Relaxed point defects in ScPd5Ni4Ti2 (P4/mmm)

Each is one defect in a periodic cell, named by the atoms that it adds and removes. Nearby atoms may have rearranged, and its site needn't be the most stable one. Unless it was free, the lattice is the bulk crystal's, which may come from another functional.

One Ti vacancy (Ni32Pd40Sc8Ti15, net moment 2.1 μB), relaxed in r2SCAN:
95
Lattice="7.6099 7.6099 0 -7.6099 7.6099 0 0 0 11.2816" pbc="T T T"
Sc 0 0 0
Pd -1.899 1.899 -0.001
Pd 1.899 1.899 -0.001
Sc -3.805 3.805 0
Sc 0 3.792 0.023
Sc 3.805 3.805 0
Pd -5.711 5.711 -0.001
Pd -1.902 5.708 0
Pd 1.902 5.708 0
Pd 5.711 5.711 -0.001
Sc -3.817 7.61 0.023
Sc 3.817 7.61 0.023
Pd -1.902 9.512 0
Pd 1.902 9.512 0
Sc 0 11.427 0.023
Ni 0 1.919 1.904
Ni -1.907 3.804 1.909
Ni 1.907 3.804 1.909
Ni -3.806 5.703 1.909
Ni 0 5.713 1.906
Ni 3.806 5.703 1.909
Ni -5.691 7.61 1.904
Ni -1.897 7.61 1.906
Ni 1.897 7.61 1.906
Ni 5.691 7.61 1.904
Ni -3.806 9.517 1.909
Ni 0 9.506 1.906
Ni 3.806 9.517 1.909
Ni -1.907 11.416 1.909
Ni 1.907 11.416 1.909
Ni 0 13.301 1.904
Pd -1.879 1.879 3.64
Pd 1.879 1.879 3.64
Ti -3.805 3.805 3.6
Ti 0 3.788 3.603
Ti 3.805 3.805 3.6
Pd -5.731 5.731 3.64
Pd -1.9 5.71 3.644
Pd 1.9 5.71 3.644
Pd 5.731 5.731 3.64
Ti -3.822 7.61 3.603
Ti 0 7.61 3.598
Ti 3.822 7.61 3.603
Pd -1.9 9.51 3.644
Pd 1.9 9.51 3.644
Ti 0 11.432 3.603
Pd -1.904 3.803 5.636
Pd 1.904 3.803 5.636
Pd -3.806 5.706 5.636
Pd 0 5.707 5.642
Pd 3.806 5.706 5.636
Pd -1.903 7.61 5.642
Pd 1.903 7.61 5.642
Pd -3.806 9.514 5.636
Pd 0 9.512 5.642
Pd 3.806 9.514 5.636
Pd -1.904 11.416 5.636
Pd 1.904 11.416 5.636
Pd 0 1.901 5.654
Pd -5.709 7.61 5.654
Pd 5.709 7.61 5.654
Pd 0 13.319 5.654
Pd -1.908 1.908 7.643
Pd 1.908 1.908 7.643
Ti 0 3.781 7.645
Pd -5.702 5.702 7.643
Pd -1.902 5.708 7.636
Pd 1.902 5.708 7.636
Pd 5.702 5.702 7.643
Ti -3.829 7.61 7.645
Ti 3.829 7.61 7.645
Pd -1.902 9.512 7.636
Pd 1.902 9.512 7.636
Ti 0 11.439 7.645
Ti 0 0 7.664
Ti -3.805 3.805 7.684
Ti 3.805 3.805 7.684
Ti 0 7.61 7.686
Ni 0 1.903 9.375
Ni -1.898 3.808 9.377
Ni 1.898 3.808 9.377
Ni -3.801 5.711 9.377
Ni 0 5.704 9.376
Ni 3.801 5.711 9.377
Ni -5.707 7.61 9.375
Ni -1.906 7.61 9.376
Ni 1.906 7.61 9.376
Ni 5.707 7.61 9.375
Ni -3.801 9.508 9.377
Ni 0 9.516 9.376
Ni 3.801 9.508 9.377
Ni -1.898 11.411 9.377
Ni 1.898 11.411 9.377
Ni 0 13.317 9.375
Sc 0 7.61 11.275
